Relaxed point defects in Fe3Se4S2 (Pm)

Each is one defect in a periodic cell, named by the atoms that it adds and removes. Nearby atoms may have rearranged, and its site needn't be the most stable one. Unless it was free, the lattice is the bulk crystal's, which may come from another functional.

One Fe vacancy (Fe23S16Se32, charge +2), loosely relaxed in r2SCAN:
71
Lattice="7.4213 -7.035 0.009 7.4213 7.035 0.009 -1.7073 0 10.6792" pbc="T T T"
Fe 7.416 -7.021 0.012
Fe 7.41 -3.546 0.022
Fe 3.687 -1.77 0.048
Fe 7.42 -0.013 0.011
Fe 7.424 3.526 0.011
Fe 11.11 -1.747 0.059
Fe 3.697 1.761 0.058
Fe 11.096 1.756 0.071
Se 9.667 -3.519 0.62
Se 2.249 0.002 0.61
Se 9.652 -0.011 0.621
Se 9.656 3.528 0.618
Se 7.021 -5.28 1.56
Se 7.047 -1.788 1.555
Se 7.061 1.755 1.553
Se 7.052 5.299 1.554
S 4.672 -1.765 2.113
S 12.097 -1.746 2.122
S 4.692 1.76 2.111
S 12.075 1.758 2.117
Se 9.568 -3.508 3.044
Se 2.147 -0.002 3.036
Se 9.49 -0.02 3.082
Se 9.493 3.535 3.08
Fe 4.338 -3.498 3.589
Fe 4.357 -0.014 3.567
Fe 11.761 -0.017 3.598
Fe 4.356 3.532 3.567
Fe 8.066 -1.866 3.695
Fe 8.073 1.758 3.696
Fe 8.072 5.383 3.69
Se 6.537 -3.506 4.229
Se 6.622 -0.015 4.218
Se 13.96 -0.018 4.24
Se 6.625 3.535 4.217
Se 4 -1.75 5.136
Se 11.418 -1.772 5.145
Se 4.003 1.758 5.143
Se 11.407 1.758 5.147
S 9.05 -1.79 5.742
S 1.634 -1.722 5.73
S 9.042 1.762 5.744
S 1.668 1.761 5.805
Se 6.474 -3.529 6.665
Se -0.943 0.009 6.655
Se 6.483 -0.012 6.671
Se 6.487 3.529 6.668
Fe 8.743 -3.534 7.218
Fe 1.328 0.031 7.201
Fe 8.728 -0.006 7.22
Fe 8.731 3.526 7.22
Fe 5.046 -5.28 7.258
Fe 5.053 -1.753 7.262
Fe 5.063 1.76 7.254
Fe 5.052 5.268 7.259
Se 3.581 -3.516 7.773
Se 3.592 0.001 7.787
Se 10.998 -0.002 7.783
Se 3.589 3.518 7.787
S 1.001 -1.758 8.683
S 8.417 -1.764 8.694
S 0.987 1.758 8.696
S 8.414 1.755 8.69
S 6.047 -5.275 9.259
S 6.036 -1.763 9.255
S 6.046 1.761 9.256
S 6.043 5.284 9.252
Se 3.427 -3.524 10.176
Se 3.434 -0.004 10.187
Se 10.852 0.004 10.186
Se 3.438 3.521 10.187

One Fe vacancy (Fe23S16Se32, charge -2), loosely relaxed in r2SCAN:
71
Lattice="7.4213 -7.035 0.009 7.4213 7.035 0.009 -1.7073 0 10.6792" pbc="T T T"
Fe 3.691 -1.766 0.044
Fe 7.421 -0.002 0.02
Fe 11.09 1.758 0.041
Fe 7.422 3.521 0.02
Fe 11.114 -1.752 0.052
Fe 3.694 1.759 0.072
Se 9.665 -3.507 0.64
Se 2.245 -0.009 0.632
Se 9.664 -0.003 0.609
Se 9.664 3.521 0.611
Se 7.029 -5.274 1.544
Se 7.062 -1.782 1.561
Se 7.066 1.757 1.565
Se 7.063 5.297 1.563
S 4.655 -1.756 2.129
S 12.076 -1.762 2.137
S 4.652 1.76 2.138
S 12.101 1.759 2.097
Se 9.51 -3.56 3.066
Se 2.087 0.037 3.057
Se 9.501 -0.007 3.082
Se 9.502 3.526 3.084
Fe 4.341 -3.494 3.581
Fe 4.358 -0.018 3.574
Fe 11.762 -0.025 3.587
Fe 4.358 3.536 3.577
Fe 8.076 -1.777 3.687
Fe 8.073 1.759 3.695
Fe 8.071 5.292 3.694
Se 6.606 -3.556 4.22
Se 6.617 -0.009 4.216
Se 14.026 0.043 4.227
Se 6.616 3.525 4.219
Se 4.025 -1.762 5.12
Se 11.445 -1.758 5.13
Se 11.45 1.756 5.118
Se 3.98 1.756 5.156
S 9.042 -1.779 5.729
S 1.623 -1.735 5.723
S 9.039 1.76 5.732
S 1.664 1.758 5.81
Se 6.475 -3.514 6.646
Se -0.946 -0.004 6.636
Se 6.472 -0.001 6.679
Se 6.473 3.518 6.68
Fe 5.043 -5.277 7.244
Fe 8.751 -3.533 7.244
Fe 1.326 0.017 7.238
Fe 8.729 -0.002 7.21
Fe 8.729 3.517 7.21
Fe 5.047 -1.753 7.266
Fe 5.059 1.759 7.278
Fe 5.046 5.27 7.267
Se 3.581 -3.516 7.758
Se 3.586 0.001 7.786
Se 11.002 -0.002 7.769
Se 3.586 3.518 7.786
S 1.007 -1.76 8.677
S 8.428 -1.761 8.684
S 1.01 1.758 8.7
S 8.433 1.757 8.672
S 6.023 -5.275 9.252
S 6.026 -1.76 9.261
S 6.024 1.76 9.272
S 6.027 5.282 9.263
Se 3.428 -3.524 10.176
Se 3.433 -0.002 10.201
Se 10.849 0.005 10.186
Se 3.433 3.519 10.201
Fe 5.697 -7.017 10.673
Fe 5.699 -3.533 10.668

One Fe vacancy (Fe23S16Se32, charge +1, atomic moments summing to 1 μB), relaxed in r2SCAN:
71
Lattice="7.4213 -7.035 0.009 7.4213 7.035 0.009 -1.7073 0 10.6792" pbc="T T T"
Fe 7.412 -0.005 0.013
Fe 7.416 3.526 0.013
Fe 3.682 -1.768 0.053
Fe 11.103 -1.747 0.063
Fe 3.686 1.759 0.065
Fe 11.089 1.756 0.066
Se 9.656 -3.519 0.617
Se 2.24 -0.005 0.621
Se 9.646 -0.007 0.617
Se 9.651 3.524 0.609
Se 7.049 -1.789 1.55
Se 7.026 -5.251 1.557
Se 7.058 1.758 1.555
Se 7.048 5.303 1.552
S 4.669 -1.764 2.117
S 12.086 -1.752 2.128
S 4.678 1.753 2.119
S 12.089 1.757 2.108
Se 2.136 0.02 3.045
Se 9.566 -3.514 3.052
Se 9.498 -0.016 3.083
Se 9.513 3.52 3.074
Fe 4.352 -3.502 3.589
Fe 4.377 -0.024 3.571
Fe 11.758 -0.026 3.596
Fe 4.357 3.528 3.572
Fe 8.077 -1.863 3.689
Fe 8.078 1.753 3.691
Fe 8.076 5.346 3.69
Se 6.555 -3.506 4.228
Se 6.631 -0.015 4.216
Se 13.99 0.012 4.235
Se 6.617 3.521 4.226
Se 4.007 -1.754 5.129
Se 11.424 -1.767 5.142
Se 11.417 1.749 5.138
Se 3.991 1.754 5.147
S 9.049 -1.793 5.745
S 1.632 -1.721 5.735
S 9.04 1.763 5.741
S 1.665 1.776 5.811
Se -0.943 0.001 6.648
Se 6.481 -3.527 6.665
Se 6.486 -0.008 6.672
Se 6.483 3.525 6.681
Fe 5.05 -5.277 7.245
Fe 8.75 -3.533 7.234
Fe 1.329 0.024 7.217
Fe 8.736 -0.002 7.22
Fe 8.735 3.525 7.22
Fe 5.056 -1.752 7.253
Fe 5.063 1.758 7.253
Fe 5.053 5.273 7.257
Se 3.586 -3.515 7.77
Se 3.594 0.003 7.786
Se 11.006 0.001 7.781
Se 3.595 3.52 7.788
S 0.995 -1.76 8.686
S 8.413 -1.756 8.692
S 0.99 1.757 8.697
S 8.412 1.756 8.686
S 6.035 -5.278 9.254
S 6.036 -1.758 9.254
S 6.039 1.761 9.259
S 6.036 5.286 9.256
Se 3.419 -3.522 10.175
Se 3.425 -0.004 10.19
Se 10.847 0.005 10.188
Se 3.428 3.519 10.19
Fe 5.7 -7.019 10.685
Fe 5.694 -3.54 10.681

One Fe vacancy (Fe23S16Se32, charge -1, atomic moments summing to 1 μB), loosely relaxed in r2SCAN:
71
Lattice="7.4213 -7.035 0.009 7.4213 7.035 0.009 -1.7073 0 10.6792" pbc="T T T"
Fe 7.411 -0.004 0.014
Fe 7.413 3.523 0.016
Fe 3.681 -1.765 0.051
Fe 11.102 -1.753 0.066
Fe 3.691 1.759 0.072
Fe 11.081 1.757 0.051
Se 9.654 -3.515 0.621
Se 2.237 -0.004 0.622
Se 9.65 -0.005 0.608
Se 9.654 3.523 0.609
Se 7.025 -5.27 1.548
Se 7.053 -1.787 1.554
Se 7.066 1.757 1.56
Se 7.06 5.303 1.559
S 4.658 -1.759 2.125
S 12.087 -1.756 2.137
S 4.669 1.756 2.128
S 12.094 1.755 2.1
Se 9.545 -3.545 3.049
Se 2.11 0.047 3.048
Se 9.501 -0.018 3.082
Se 9.501 3.535 3.082
Fe 4.339 -3.497 3.582
Fe 4.365 -0.021 3.572
Fe 11.759 -0.026 3.598
Fe 4.366 3.532 3.573
Fe 8.073 -1.826 3.693
Fe 8.078 1.758 3.692
Fe 8.074 5.33 3.69
Se 6.574 -3.546 4.236
Se 6.621 -0.013 4.217
Se 14.009 0.047 4.235
Se 6.624 3.533 4.217
Se 4.014 -1.76 5.123
Se 11.446 -1.766 5.136
Se 11.434 1.756 5.128
Se 3.987 1.755 5.153
S 9.054 -1.788 5.74
S 1.625 -1.727 5.727
S 9.039 1.762 5.735
S 1.667 1.762 5.808
Se -0.941 -0.001 6.646
Se 6.484 -3.518 6.663
Se 6.483 -0.01 6.68
Se 6.48 3.523 6.679
Fe 5.047 -5.277 7.243
Fe 8.761 -3.536 7.247
Fe 1.336 0.021 7.234
Fe 8.735 -0.003 7.214
Fe 8.733 3.52 7.214
Fe 5.052 -1.757 7.259
Fe 5.072 1.755 7.265
Fe 5.051 5.271 7.267
Se 3.583 -3.516 7.761
Se 3.595 0.002 7.786
Se 11.006 -0.001 7.774
Se 3.598 3.513 7.789
S 1.005 -1.757 8.678
S 8.428 -1.762 8.689
S 1.009 1.756 8.698
S 8.428 1.757 8.677
S 6.025 -5.275 9.253
S 6.031 -1.762 9.259
S 6.027 1.761 9.267
S 6.031 5.285 9.263
Se 3.414 -3.525 10.171
Se 3.425 -0.005 10.193
Se 10.837 0.003 10.186
Se 3.427 3.523 10.197
Fe 5.685 -3.536 10.667
Fe 13.107 0.02 10.681

One Se vacancy (Fe24S16Se31, charge +2), loosely relaxed in r2SCAN:
71
Lattice="7.4213 -7.035 0.009 7.4213 7.035 0.009 -1.7073 0 10.6792" pbc="T T T"
Fe 3.69 -1.758 0.038
Fe 3.688 1.76 0.039
Fe 11.096 -1.757 0.08
Fe 11.096 1.76 0.08
Se 9.655 -3.538 0.613
Se 2.239 0.001 0.559
Se 9.653 0.002 0.621
Se 9.655 3.542 0.613
Se 7.067 -1.776 1.541
Se 7.067 1.772 1.542
Se 7.038 -5.333 1.581
Se 7.034 5.332 1.583
S 4.69 -1.769 2.101
S 12.073 -1.729 2.147
S 12.071 1.735 2.147
S 4.689 1.77 2.102
Se 2.177 0.001 3.031
Se 9.5 -3.57 3.086
Se 9.504 0.002 3.082
Se 9.499 3.573 3.084
Fe 4.357 -3.518 3.577
Fe 4.383 0.001 3.566
Fe 11.765 0.003 3.636
Fe 4.357 3.521 3.579
Fe 8.067 -5.474 3.732
Fe 8.073 -1.801 3.687
Fe 8.074 1.803 3.686
Fe 8.064 5.478 3.736
Se 6.626 -3.569 4.205
Se 6.638 0.001 4.212
Se 6.625 3.572 4.205
Se 13.916 0.002 4.68
Se 4.043 -1.759 5.114
Se 11.389 -1.776 5.143
Se 4.043 1.758 5.115
Se 11.389 1.777 5.142
S 9.026 -1.768 5.738
S 1.655 -1.716 5.743
S 1.653 1.721 5.742
S 9.028 1.776 5.737
Se 6.489 -3.569 6.662
Se 6.483 0.002 6.668
Se 6.49 3.571 6.663
Fe 5.003 -5.271 7.244
Fe 8.742 -3.528 7.216
Fe 5.063 -1.784 7.234
Fe 1.411 -0.001 7.214
Fe 8.731 0.001 7.214
Fe 5.063 1.786 7.234
Fe 8.743 3.531 7.218
Fe 5 5.269 7.248
Se 3.597 -3.53 7.771
Se 3.62 0.001 7.771
Se 11.007 0.001 7.765
Se 3.593 3.531 7.769
S 1.029 -1.752 8.653
S 8.403 -1.768 8.689
S 1.024 1.748 8.655
S 8.404 1.768 8.689
S 6.02 -5.32 9.23
S 6.014 5.323 9.231
S 6.049 -1.776 9.251
S 6.047 1.784 9.251
Se 3.43 -3.534 10.188
Se 3.441 0 10.178
Se 10.835 0.001 10.187
Se 3.429 3.533 10.189
Fe 5.711 -3.545 10.687
Fe 5.715 0.001 10.681
Fe 13.119 0 10.677
Fe 5.709 3.546 10.685

One Se vacancy (Fe24S16Se31, charge -2, atomic moments summing to 1.9 μB), relaxed in r2SCAN:
71
Lattice="7.4213 -7.035 0.009 7.4213 7.035 0.009 -1.7073 0 10.6792" pbc="T T T"
Fe 7.408 -3.523 0.009
Fe 7.424 0.001 0.014
Fe 14.822 0.001 0.024
Fe 7.406 3.525 0.01
Fe 3.684 -1.752 0.061
Fe 11.103 -1.759 0.064
Fe 3.683 1.753 0.061
Fe 11.104 1.762 0.064
Se 9.657 -3.524 0.604
Se 2.229 0.001 0.601
Se 9.662 0.002 0.61
Se 9.657 3.527 0.604
Se 7.063 -5.295 1.577
Se 7.073 -1.764 1.551
Se 7.072 1.762 1.552
Se 7.061 5.293 1.577
S 4.649 -1.757 2.123
S 12.081 -1.74 2.143
S 12.082 1.743 2.142
S 4.648 1.758 2.124
Se 9.513 -3.527 3.087
Se 2.073 0 3.09
Se 9.519 0.001 3.089
Se 9.512 3.528 3.086
Fe 4.366 -3.519 3.581
Fe 4.367 0.001 3.579
Fe 11.773 0 3.588
Fe 4.365 3.521 3.582
Fe 8.087 -5.28 3.693
Fe 8.08 -1.761 3.684
Fe 8.08 1.762 3.684
Fe 8.086 5.281 3.692
Se 6.629 -3.527 4.21
Se 6.626 0.001 4.212
Se 6.629 3.53 4.21
Se 14.031 0.001 4.531
Se 4.03 -1.766 5.126
Se 11.458 -1.747 5.132
Se 11.459 1.746 5.133
Se 4.03 1.765 5.125
S 9.032 -1.767 5.737
S 1.586 -1.734 5.74
S 1.584 1.739 5.739
S 9.033 1.772 5.737
Se 6.482 -3.558 6.673
Se 6.491 0.001 6.679
Se 6.483 3.56 6.673
Fe 8.731 -3.53 7.216
Fe 1.393 0 7.197
Fe 8.742 0.001 7.218
Fe 8.731 3.534 7.217
Fe 4.995 -5.276 7.264
Fe 5.072 -1.768 7.253
Fe 5.072 1.771 7.253
Fe 4.992 5.277 7.264
Se 3.58 -3.509 7.765
Se 3.628 0.002 7.766
Se 11.032 0.002 7.755
Se 3.58 3.512 7.765
S 1.015 -1.723 8.64
S 1.012 1.724 8.642
S 8.434 -1.766 8.681
S 8.435 1.766 8.681
S 5.999 -5.307 9.236
S 5.995 5.309 9.238
S 6.029 -1.766 9.259
S 6.028 1.771 9.259
Se 3.421 -3.51 10.191
Se 3.441 0 10.19
Se 10.844 0.001 10.194
Se 3.42 3.512 10.192

One Se vacancy (Fe24S16Se31, charge -4, atomic moments summing to 2 μB), loosely relaxed in r2SCAN:
71
Lattice="7.4213 -7.035 0.009 7.4213 7.035 0.009 -1.7073 0 10.6792" pbc="T T T"
Fe 3.681 -1.779 0.049
Fe 7.426 -0.006 0.035
Fe 7.426 3.516 0.031
Fe 11.103 -1.745 0.057
Fe 3.681 1.756 0.068
Fe 11.129 1.756 0.081
Se 9.661 -3.516 0.613
Se 2.241 -0.006 0.605
Se 9.663 0.004 0.606
Se 9.663 3.509 0.608
Se 7.084 -5.281 1.539
Se 7.081 -1.787 1.553
Se 7.079 1.756 1.57
Se 7.081 5.298 1.551
S 4.645 -1.781 2.109
S 12.064 -1.736 2.118
S 12.064 1.76 2.137
S 4.605 1.759 2.191
Se 9.517 -3.54 3.128
Se 2.097 0.019 3.121
Se 9.516 -0.012 3.098
Se 9.516 3.528 3.098
Fe 4.381 -0.041 3.506
Fe 4.38 3.557 3.499
Fe 4.362 -3.521 3.576
Fe 11.783 0.006 3.584
Fe 8.044 -5.276 3.653
Fe 8.08 -1.764 3.7
Fe 8.102 1.757 3.697
Fe 8.08 5.281 3.701
Se 6.619 -3.525 4.207
Se 6.609 0.027 4.211
Se 14.04 0.008 4.215
Se 6.608 3.491 4.209
Se 11.464 -1.79 5.124
Se 4.043 -1.729 5.117
Se 11.45 1.758 5.135
S 1.583 -1.762 5.749
S 1.676 1.759 5.708
S 9.008 -1.757 5.759
S 9.014 1.758 5.752
Se 6.48 -3.515 6.685
Se -0.942 -0.005 6.675
Se 6.451 0.043 6.706
Se 6.448 3.469 6.71
Fe 5.054 -5.277 7.244
Fe 8.707 -3.512 7.235
Fe 5.048 -1.754 7.246
Fe 1.285 -0.01 7.226
Fe 8.745 -0.003 7.218
Fe 8.743 3.516 7.216
Fe 5.047 5.271 7.242
Fe 5.125 1.756 7.439
Se 3.613 0.074 7.672
Se 3.613 3.443 7.679
Se 3.586 -3.512 7.756
Se 11.008 -0.006 7.766
S 1.025 -1.751 8.662
S 8.446 -1.771 8.67
S 1.028 1.755 8.655
S 8.462 1.754 8.704
S 6.015 -5.278 9.255
S 6.011 -1.749 9.261
S 5.995 1.757 9.326
S 6.012 5.261 9.26
Se 3.433 -3.519 10.188
Se 3.423 -0.016 10.189
Se 10.856 -0.005 10.198
Se 3.424 3.525 10.187
Fe 5.713 -3.524 10.677
Fe 13.133 0.001 10.685

One Se vacancy (Fe24S16Se31, charge +1, atomic moments summing to 1 μB), loosely relaxed in r2SCAN:
71
Lattice="7.4213 -7.035 0.009 7.4213 7.035 0.009 -1.7073 0 10.6792" pbc="T T T"
Fe 3.686 -1.757 0.041
Fe 3.684 1.756 0.043
Fe 11.096 -1.758 0.072
Fe 11.096 1.759 0.072
Se 9.655 -3.532 0.61
Se 2.234 0.001 0.579
Se 9.653 0.002 0.618
Se 9.654 3.534 0.61
Se 7.066 -1.769 1.545
Se 7.065 1.767 1.545
Se 7.039 -5.319 1.581
Se 7.036 5.318 1.582
S 4.676 -1.764 2.109
S 12.077 -1.73 2.149
S 12.076 1.736 2.149
S 4.676 1.765 2.109
Se 9.504 -3.549 3.08
Se 2.138 0.001 3.051
Se 9.509 0.002 3.082
Se 9.503 3.552 3.077
Fe 4.358 -3.517 3.577
Fe 4.379 0.001 3.573
Fe 11.764 0.002 3.624
Fe 4.357 3.52 3.579
Fe 8.07 -5.387 3.727
Fe 8.077 -1.777 3.686
Fe 8.078 1.781 3.685
Fe 8.069 5.391 3.729
Se 6.627 -3.546 4.21
Se 6.634 0.002 4.213
Se 6.625 3.552 4.21
Se 13.97 0.005 4.663
Se 4.038 -1.762 5.114
Se 11.408 -1.769 5.135
Se 4.038 1.76 5.114
Se 11.407 1.768 5.135
S 9.032 -1.762 5.734
S 1.654 -1.739 5.74
S 1.653 1.743 5.739
S 9.033 1.769 5.733
Se 6.49 -3.563 6.663
Se 6.482 0.002 6.669
Se 6.49 3.564 6.663
Fe 5.007 -5.269 7.247
Fe 8.745 -3.524 7.217
Fe 5.059 -1.782 7.241
Fe 1.403 -0.002 7.202
Fe 8.735 0.001 7.216
Fe 5.059 1.785 7.239
Fe 8.746 3.526 7.219
Fe 5.004 5.269 7.25
Se 3.597 -3.532 7.77
Se 3.612 0.001 7.768
Se 11.014 0.001 7.761
Se 3.594 3.533 7.769
S 1.027 -1.751 8.652
S 8.41 -1.765 8.687
S 1.022 1.747 8.653
S 8.411 1.765 8.686
S 6.017 -5.317 9.234
S 6.011 5.321 9.235
S 6.041 -1.774 9.254
S 6.039 1.781 9.253
Se 3.426 -3.531 10.19
Se 3.434 -0.001 10.18
Se 10.835 0.001 10.189
Se 3.424 3.53 10.191
Fe 5.707 -3.538 10.686
Fe 5.709 0.001 10.679
Fe 13.118 0.001 10.685
Fe 5.705 3.54 10.684

One Se vacancy (Fe24S16Se31, charge -1, atomic moments summing to 0.9 μB), loosely relaxed in r2SCAN:
71
Lattice="7.4213 -7.035 0.009 7.4213 7.035 0.009 -1.7073 0 10.6792" pbc="T T T"
Fe 7.408 -3.526 0.014
Fe 3.684 -1.755 0.045
Fe 7.424 0.001 0.016
Fe 3.681 1.755 0.048
Fe 7.405 3.528 0.015
Fe 11.107 -1.758 0.064
Fe 11.106 1.76 0.065
Se 9.659 -3.522 0.608
Se 2.236 0 0.609
Se 9.663 0.001 0.612
Se 9.658 3.526 0.608
Se 7.061 -5.302 1.581
Se 7.068 -1.763 1.556
Se 7.068 1.76 1.557
Se 7.059 5.301 1.581
S 4.651 -1.757 2.114
S 12.081 -1.739 2.143
S 12.082 1.744 2.144
S 4.652 1.76 2.116
Se 9.5 -3.537 3.085
Se 2.065 0.001 3.099
Se 9.511 0.002 3.083
Se 9.498 3.539 3.082
Fe 4.352 -3.512 3.577
Fe 4.361 0.002 3.573
Fe 11.767 0.001 3.587
Fe 4.352 3.517 3.579
Fe 8.065 -5.284 3.712
Fe 8.078 -1.761 3.692
Fe 8.078 1.763 3.693
Fe 8.065 5.288 3.712
Se 6.619 -3.525 4.207
Se 6.62 0.001 4.213
Se 6.619 3.53 4.207
Se 14.003 0.004 4.552
Se 4.03 -1.761 5.125
Se 11.439 -1.758 5.122
Se 4.032 1.762 5.126
Se 11.438 1.759 5.121
S 9.037 -1.762 5.735
S 1.599 -1.743 5.745
S 1.597 1.745 5.745
S 9.039 1.767 5.735
Se 6.492 -3.552 6.664
Se 6.492 0.001 6.677
Se 6.493 3.552 6.664
Fe 5.014 -5.266 7.242
Fe 8.743 -3.517 7.221
Fe 1.386 -0.001 7.198
Fe 8.748 0.001 7.217
Fe 8.744 3.517 7.224
Fe 5.014 5.266 7.244
Fe 5.075 -1.775 7.257
Fe 5.074 1.776 7.258
Se 3.597 -3.519 7.761
Se 3.618 0.001 7.759
Se 11.034 0 7.76
Se 3.595 3.523 7.758
S 1.009 -1.73 8.642
S 1.005 1.729 8.646
S 8.432 -1.76 8.685
S 8.433 1.758 8.686
S 6.02 -5.298 9.24
S 6.016 5.3 9.24
S 6.035 -1.766 9.264
S 6.034 1.773 9.265
Se 3.426 -3.524 10.188
Se 3.442 0.001 10.182
Se 10.851 0.001 10.196
Se 3.424 3.522 10.188
Fe 13.13 0.001 10.692

One Se vacancy (Fe24S16Se31, charge -3, atomic moments summing to 2.8 μB), relaxed in r2SCAN:
71
Lattice="7.4213 -7.035 0.009 7.4213 7.035 0.009 -1.7073 0 10.6792" pbc="T T T"
Fe 3.684 -1.775 0.042
Fe 7.424 -0.005 0.027
Fe 7.426 3.517 0.023
Fe 11.106 -1.748 0.051
Fe 3.682 1.757 0.065
Fe 11.122 1.756 0.079
Se 9.663 -3.515 0.618
Se 2.241 -0.007 0.609
Se 9.664 0 0.61
Se 9.664 3.514 0.611
Se 7.085 -5.281 1.544
Se 7.078 -1.79 1.552
Se 7.076 1.757 1.564
Se 7.079 5.3 1.55
S 4.651 -1.78 2.106
S 12.071 -1.738 2.116
S 12.07 1.759 2.135
S 4.613 1.759 2.191
Se 9.52 -3.54 3.127
Se 2.101 0.018 3.119
Se 9.515 -0.01 3.094
Se 9.515 3.526 3.095
Fe 4.383 -0.046 3.503
Fe 4.383 3.562 3.499
Fe 4.361 -3.523 3.575
Fe 11.782 0.005 3.584
Fe 8.056 -5.276 3.659
Fe 8.082 -1.763 3.702
Fe 8.096 1.758 3.694
Fe 8.081 5.278 3.702
Se 6.622 -3.525 4.209
Se 6.604 0.03 4.212
Se 14.043 0.007 4.218
Se 6.603 3.486 4.213
Se 11.453 -1.789 5.126
Se 4.033 -1.732 5.118
Se 11.449 1.757 5.134
S 1.59 -1.761 5.745
S 1.71 1.758 5.721
S 9.026 1.759 5.746
S 9.013 -1.757 5.754
Se 6.479 -3.518 6.679
Se -0.942 -0.002 6.669
Se 6.461 0.025 6.691
Se 6.461 3.489 6.695
Fe 5.053 -5.277 7.245
Fe 8.71 -3.507 7.241
Fe 5.047 -1.754 7.247
Fe 1.289 -0.015 7.232
Fe 8.739 -0.002 7.217
Fe 8.738 3.516 7.216
Fe 5.047 5.27 7.245
Fe 5.099 1.756 7.382
Se 3.581 0.03 7.728
Se 3.582 3.486 7.727
Se 3.585 -3.516 7.759
Se 11.006 -0.003 7.769
S 1.011 -1.758 8.666
S 8.432 -1.764 8.675
S 1.005 1.755 8.665
S 8.448 1.754 8.701
S 6.023 -5.277 9.253
S 6.021 -1.752 9.26
S 6.017 1.756 9.316
S 6.022 5.268 9.258
Se 3.434 -3.521 10.185
Se 3.428 -0.007 10.188
Se 10.856 -0.003 10.195
Se 3.429 3.518 10.187
Fe 5.717 -7.032 10.674
Fe 5.717 -3.525 10.676

One S vacancy (Fe24S15Se32, charge +2), relaxed in r2SCAN:
71
Lattice="7.4213 -7.035 0.009 7.4213 7.035 0.009 -1.7073 0 10.6792" pbc="T T T"
Fe 3.684 -1.753 0.057
Fe 11.106 -1.764 0.068
Fe 11.104 1.759 0.065
Fe 3.768 1.758 0.215
Se 9.672 -3.529 0.617
Se 2.252 0.013 0.61
Se 9.661 -0.002 0.623
Se 9.661 3.522 0.622
Se 7.053 -5.277 1.573
Se 7.055 -1.759 1.561
Se 7.086 1.756 1.56
Se 7.056 5.276 1.559
S 4.662 -1.758 2.124
S 12.084 -1.755 2.132
S 12.081 1.76 2.133
S 4.677 1.758 2.164
Se 9.516 -3.52 3.088
Se 2.092 0.003 3.081
Se 9.523 -0.003 3.082
Se 9.521 3.52 3.083
Fe 4.371 -3.52 3.58
Fe 4.366 -0.002 3.578
Fe 11.793 0.002 3.589
Fe 4.368 3.522 3.579
Fe 8.088 -5.272 3.693
Fe 8.089 -1.765 3.692
Fe 8.099 1.757 3.697
Fe 8.088 5.286 3.694
Se 6.618 -3.524 4.222
Se 6.629 0.001 4.221
Se 14.04 0.011 4.231
Se 6.629 3.519 4.219
Se 4.027 -1.76 5.121
Se 11.45 -1.759 5.131
Se 4.023 1.758 5.126
Se 11.436 1.758 5.137
S 1.612 -1.779 5.71
S 9.033 -1.737 5.717
S 1.621 1.763 5.738
S 9.038 1.761 5.737
Se 6.492 -3.489 6.673
Se -0.929 -0.024 6.668
Se 6.476 0.002 6.669
Se 6.476 3.516 6.668
Fe 8.766 -3.398 7.115
Fe 1.346 -0.116 7.106
Fe 8.737 -0.006 7.203
Fe 5.056 1.759 7.247
Fe 8.737 3.524 7.204
Fe 5.075 -5.274 7.316
Fe 5.053 -1.754 7.256
Fe 5.055 5.272 7.256
Se 3.574 -3.496 7.768
Se 3.571 0.023 7.773
Se 10.997 -0.019 7.775
Se 3.571 3.497 7.775
S 0.988 -1.76 8.676
S 8.409 -1.761 8.687
S 8.406 1.758 8.689
S 6.033 -1.762 9.25
S 6.036 5.282 9.249
S 5.804 -5.274 9.329
S 6.048 1.76 9.254
Se 3.4 -3.503 10.185
Se 3.436 -0.002 10.21
Se 10.822 -0.015 10.193
Se 3.436 3.518 10.21
Fe 5.708 -7.003 10.652
Fe 5.707 -3.548 10.651
Fe 5.719 -0.01 10.683
Fe 5.718 3.526 10.684

One S vacancy (Fe24S15Se32, charge -2, atomic moments summing to 1.8 μB), relaxed in r2SCAN:
71
Lattice="7.4213 -7.035 0.009 7.4213 7.035 0.009 -1.7073 0 10.6792" pbc="T T T"
Fe 7.415 -3.516 0.011
Fe 7.415 7.031 0.01
Fe 3.688 -1.76 0.065
Fe 11.111 -1.761 0.074
Fe 11.108 1.755 0.072
Se 9.682 -3.54 0.593
Se 2.261 0.023 0.583
Se 9.653 0.006 0.613
Se 9.653 3.509 0.614
Se 7.08 -5.279 1.549
Se 7.085 -1.758 1.546
Se 7.088 5.27 1.546
Se 6.878 1.758 1.601
S 4.659 -1.751 2.125
S 12.082 -1.769 2.133
S 12.078 1.758 2.131
Se 9.539 -3.527 3.089
Se 2.121 0.011 3.078
Se 9.513 0.012 3.086
Se 9.513 3.504 3.088
Fe 4.367 -3.523 3.584
Fe 11.788 0 3.592
Fe 8.084 -5.276 3.686
Fe 8.086 -1.755 3.686
Fe 4.355 -0.064 3.662
Fe 8.103 1.758 3.72
Fe 4.353 3.583 3.665
Fe 8.086 5.272 3.684
Se 6.628 -3.514 4.209
Se 6.625 0.004 4.208
Se 14.05 -0.004 4.217
Se 6.625 3.516 4.212
Se 4.025 -1.781 5.145
Se 4.057 1.756 5.08
Se 11.45 1.756 5.13
Se 11.444 -1.738 5.153
S 1.605 -1.777 5.736
S 9.024 -1.741 5.743
S 1.613 1.759 5.715
S 9.024 1.76 5.752
Se 6.479 -3.523 6.677
Se -0.942 0.002 6.666
Se 6.482 -0.008 6.682
Se 6.483 3.52 6.684
Fe 5.037 -5.278 7.236
Fe 8.736 -3.52 7.193
Fe 1.313 0.003 7.187
Fe 8.737 0.002 7.228
Fe 5.058 1.756 7.243
Fe 8.736 3.511 7.229
Fe 5.056 -1.771 7.262
Fe 5.056 5.283 7.259
Se 3.582 -3.52 7.771
Se 3.587 -0.006 7.765
Se 11.005 0.001 7.781
Se 3.587 3.521 7.765
S 1.012 1.757 8.612
S 1.009 -1.753 8.676
S 8.432 -1.77 8.686
S 8.428 1.755 8.691
S 6.012 -5.275 9.241
S 6.025 -1.751 9.27
S 6.018 1.758 9.278
S 6.025 5.268 9.269
Se 3.429 -3.518 10.194
Se 3.426 0.021 10.207
Se 10.851 -0.004 10.202
Se 3.427 3.491 10.208
Fe 1.918 1.759 10.57
Fe 5.724 -0.003 10.669
Fe 5.726 3.518 10.668
